Relaxed crystal structures

NdUO4 (I41/amd), relaxed in r2SCAN:
{"group": "I4_1/amd", "origin": 2, "cell": {"a": 5.47, "c": 10.787}, "sites": [["Nd", "4a", 0, 0.75, 0.125], ["U", "4b", 0, 0.25, 0.375], ["O", "16f", 0.271, 0, 0]]}

NdPaO4 (P4/mmm), relaxed in r2SCAN:
{"group": "P4/mmm", "cell": {"a": 3.843, "c": 5.542}, "sites": [["Nd", "1a", 0, 0, 0], ["Pa", "1d", 0.5, 0.5, 0.5], ["O", "4i", 0, 0.5, 0.2691]]}

Nd3SmPa4O16 (P-4m2), relaxed in r2SCAN:
{"group": "P-4m2", "cell": {"a": 5.483, "c": 10.834}, "sites": [["Sm", "1a", 0, 0, 0], ["Nd", "1c", 0.5, 0.5, 0.5], ["Nd", "2g", 0, 0.5, 0.2493], ["Pa", "1b", 0.5, 0.5, 0], ["Pa", "1d", 0, 0, 0.5], ["Pa", "2g", 0, 0.5, 0.7506], ["O", "8l", 0.2683, 0.2484, 0.1239], ["O", "8l", 0.25, 0.2304, 0.3747]]}

Nd3PmPa4O16 (P-4m2), relaxed in r2SCAN:
{"group": "P-4m2", "cell": {"a": 5.489, "c": 10.84}, "sites": [["Pm", "1a", 0, 0, 0], ["Nd", "1c", 0.5, 0.5, 0.5], ["Nd", "2g", 0, 0.5, 0.2496], ["Pa", "1b", 0.5, 0.5, 0], ["Pa", "1d", 0, 0, 0.5], ["Pa", "2g", 0, 0.5, 0.7503], ["O", "8l", 0.269, 0.2492, 0.1244], ["O", "8l", 0.25, 0.2302, 0.3748]]}

Nd2SmPa3O12 (Fddd), relaxed in r2SCAN:
{"group": "Fddd", "origin": 1, "cell": {"a": 7.748, "b": 23.242, "c": 10.83}, "sites": [["Sm", "8a", 0, 0, 0], ["Nd", "16f", 0, 0.333, 0], ["Pa", "8b", 0, 0, 0.5], ["Pa", "16f", 0, 0.1667, 0], ["O", "32h", 0.0101, 0.086, 0.1241], ["O", "32h", 0.0101, 0.4201, 0.1251], ["O", "32h", 0.0077, 0.7532, 0.1258]]}

NaNdO2 (I41/amd), relaxed in r2SCAN:
{"group": "I4_1/amd", "origin": 2, "cell": {"a": 4.748, "c": 10.958}, "sites": [["Nd", "4a", 0, 0.75, 0.125], ["Na", "4b", 0, 0.25, 0.375], ["O", "8e", 0, 0.25, 0.0948]]}

Nd2PmPa3O12 (Fddd), relaxed in r2SCAN:
{"group": "Fddd", "origin": 1, "cell": {"a": 7.76, "b": 23.278, "c": 10.838}, "sites": [["Pm", "8a", 0, 0, 0], ["Nd", "16f", 0, 0.3332, 0], ["Pa", "8b", 0, 0, 0.5], ["Pa", "16f", 0, 0.1667, 0], ["O", "32h", 0.01, 0.0863, 0.1245], ["O", "32h", 0.01, 0.42, 0.1251], ["O", "32h", 0.0088, 0.7533, 0.1255]]}

Nd2SmPa3O12 (P-3m1), relaxed in r2SCAN:
{"group": "P-3m1", "cell": {"a": 3.901, "c": 18.653}, "sites": [["Sm", "1a", 0, 0, 0], ["Nd", "2d", "1/3", "2/3", 0.6676], ["Pa", "1b", 0, 0, 0.5], ["Pa", "2d", "1/3", "2/3", 0.1647], ["O", "2c", 0, 0, 0.1307], ["O", "2c", 0, 0, 0.3834], ["O", "2d", "1/3", "2/3", 0.8016], ["O", "2d", "1/3", "2/3", 0.5337], ["O", "2d", "1/3", "2/3", 0.0485], ["O", "2d", "1/3", "2/3", 0.2813]]}

Nd2SmPa3O12 (Imma), relaxed in r2SCAN:
{"group": "Imma", "cell": {"a": 5.478, "b": 16.436, "c": 10.83}, "sites": [["Nd", "8h", 0, 0.0832, 0.1246], ["Sm", "4e", 0, 0.25, 0.8742], ["Pa", "4e", 0, 0.25, 0.3754], ["Pa", "8h", 0, 0.0842, 0.6252], ["O", "8f", 0.2699, 0, 0], ["O", "8g", 0.25, 0.1731, 0.25], ["O", "8g", 0.25, 0.5075, 0.25], ["O", "8g", 0.25, 0.662, 0.25], ["O", "16j", 0.2321, 0.1673, 0.501]]}
